Relaxed surfaces of Al2MgTe3Se (Aem2)

Miller indices refer to the conventional cell with roughly a = 8.6 Å, b = 8.4 Å, c = 11.7 Å. A slab's termination, or an adsorbate's site, needn't be the most stable one. Unless it was free, the lattice is the bulk crystal's, which may come from another functional.

A (111) slab (8 Al, 4 Mg, 4 Se and 12 Te atoms), relaxed in r2SCAN+rVV10 with the first 12 atoms held:
28
Lattice="7.108 0 0 2.1693 11.1229 0 0 0 23.8482" pbc="T T F"
Se 1.98 8.77 9.847
Te 4.211 3.079 9.966
Mg 6.859 2.7 10.508
Al 4.33 8.235 10.543
Te 5.687 10.369 11.12
Te 1.048 5.064 11.317
Se 4.449 6.709 12.531
Te 6.68 1.065 12.688
Mg 2.22 0.64 13.194
Al 6.799 6.175 13.229
Te 8.014 8.428 13.652
Te 3.375 3.123 13.848
Te 1.562 5.547 6.992
Se 6.731 10.858 7.242
Mg 3.9 5.026 8.137
Te 0.97 1.469 8.181
Te 5.457 7.293 8.429
Al 8.686 10.596 8.406
Al 3.389 0.791 9.016
Al 7.899 6.618 9.153
Al 3.378 7.851 14.476
Al 5.823 2.447 14.749
Se 6.787 4.727 15.186
Al 2.068 4.61 15.4
Te 4.345 10.07 15.418
Mg 7.078 10.203 15.581
Te 3.314 6.378 16.639
Te 5.916 1.188 16.922

A (111) slab (16 Al, 8 Mg, 8 Se and 24 Te atoms), relaxed in r2SCAN+rVV10 with the first 20 atoms held:
56
Lattice="11.3325 0 0 -2.7213 13.9532 0 0 0 25.0624" pbc="T T F"
Se 0.07 2.417 11.061
Se -1.291 9.394 11.061
Te 4.883 6.114 11.181
Te 3.522 13.091 11.181
Mg 5.018 3.442 11.723
Mg 3.657 10.419 11.723
Al 11.327 0.008 11.757
Al 9.966 6.985 11.757
Te 0.989 6.061 12.335
Te -0.372 13.038 12.335
Te 7.587 2.622 12.531
Te 6.226 9.599 12.531
Se 8.491 6.575 13.745
Se 7.131 13.552 13.745
Te 3.38 3.305 13.902
Te 2.019 10.282 13.902
Mg 3.469 0.625 14.408
Al 8.417 4.167 14.443
Mg 2.108 7.601 14.408
Al 7.057 11.143 14.443
Te -0.136 1.778 7.148
Te 8.61 2.064 8.146
Te 6.831 9.18 8.189
Se 1.636 5.156 8.396
Se 0.325 12.082 8.445
Al 1.369 2.906 9.026
Mg 6.699 6.801 9.345
Te 3.869 2.03 9.387
Te 2.685 8.944 9.434
Mg 5.462 13.546 9.387
Te 9.228 5.673 9.64
Al 0.443 10.117 9.615
Te 7.995 12.604 9.644
Al 2.469 6.386 10.196
Al 1.094 13.499 10.193
Al 7.716 10.106 10.376
Al 9.195 3.2 10.512
Te -0.506 3.251 14.866
Te -1.839 10.223 14.87
Te 4.722 6.816 14.993
Te 3.35 13.803 14.992
Al 10.746 0.777 15.736
Al 9.459 7.706 15.741
Al 3.228 11.31 15.975
Al 4.327 4.372 16.163
Se 6.891 3.805 16.358
Mg 1.535 4.492 16.366
Se 5.645 10.797 16.393
Al 7.311 1.457 16.501
Al 5.97 8.409 16.489
Te 0.508 7.092 16.635
Te 1.805 0.301 16.652
Mg -0.23 11.573 16.699
Te 9.213 0.511 17.824
Te 7.897 7.5 17.815
Te 1.978 10.975 18.127

A (100) slab (8 Al, 4 Mg, 4 Se and 12 Te atoms), relaxed in r2SCAN+rVV10 with the first 11 atoms held:
28
Lattice="7.108 0 0 -2.1693 6.7689 0 0 0 29.6334" pbc="T T F"
Se 2.359 0.872 11.601
Al 2.478 3.378 11.602
Se 4.828 4.256 11.603
Al -2.16 6.762 11.602
Al 3.469 0.062 13.643
Te 5.902 1.029 13.647
Te 1.121 4.219 13.647
Mg 7.057 0.037 16.015
Te 2.597 0.698 15.986
Mg 2.418 3.422 16.015
Te 5.067 4.083 16.045
Te 2.379 0.857 6.039
Te 5.108 4.052 7.209
Mg 0.36 0.014 7.441
Mg 2.566 3.037 7.441
Te 5.777 0.817 9.534
Te 1.285 4.403 9.534
Al 5.954 3.435 9.553
Te 5.77 0.847 18.384
Al 5.913 3.465 18.402
Te 1.254 4.401 18.384
Se 2.304 0.912 20.396
Se 4.811 4.269 20.438
Al 7.066 0.008 20.474
Al 2.449 3.422 20.474
Al 1.672 6.56 21.847
Te 5.945 0.963 22.587
Te 1.198 4.198 22.587

A (211) slab (12 Al, 6 Mg, 6 Se and 18 Te atoms), relaxed in r2SCAN+rVV10 with the first 19 atoms held:
42
Lattice="7.108 0 0 -2.7694 16.1609 0 0 0 25.8671" pbc="T T F"
Te 4.211 6.664 10.928
Te -1.563 11.086 10.907
Se -0.49 14.905 10.857
Mg -0.249 6.126 11.314
Al 1.86 14.17 11.337
Al 0.87 10.278 11.439
Te 3.075 16.155 12.485
Se 1.98 12.071 12.707
Te -0.428 3.861 12.825
Te 1.048 8.088 12.862
Al -1.599 15.342 13.009
Mg 2.22 3.291 13.162
Al 4.33 11.335 13.186
Te -1.421 13.156 14.44
Te 2.041 0.994 14.625
Te 3.375 5.415 14.604
Se 4.449 9.235 14.554
Mg 4.69 0.456 15.01
Al -0.309 8.5 15.034
Te 3.27 0.454 7.165
Se 4.557 4.354 7.288
Al -0.627 3.743 8.361
Al 2.589 15.999 8.424
Te 0.96 5.694 8.714
Se -0.079 1.497 8.949
Te 1.552 9.881 9.008
Te 3.056 13.642 9.097
Al 3.386 4.81 9.298
Al 2.266 0.809 9.499
Mg 3.938 9.097 9.837
Te 3.513 2.664 10.795
Al 5.79 4.392 15.229
Te 1.136 10.318 16.24
Se -0.307 6.462 16.385
Mg 3.528 13.19 16.413
Al 2.081 6.309 16.56
Te 5.768 2.405 16.729
Al 3.591 9.59 16.848
Mg -0.148 12.598 17.031
Te 1.527 14.739 17.147
Te 3.427 7.478 18.337
Te 4.653 11.519 18.26
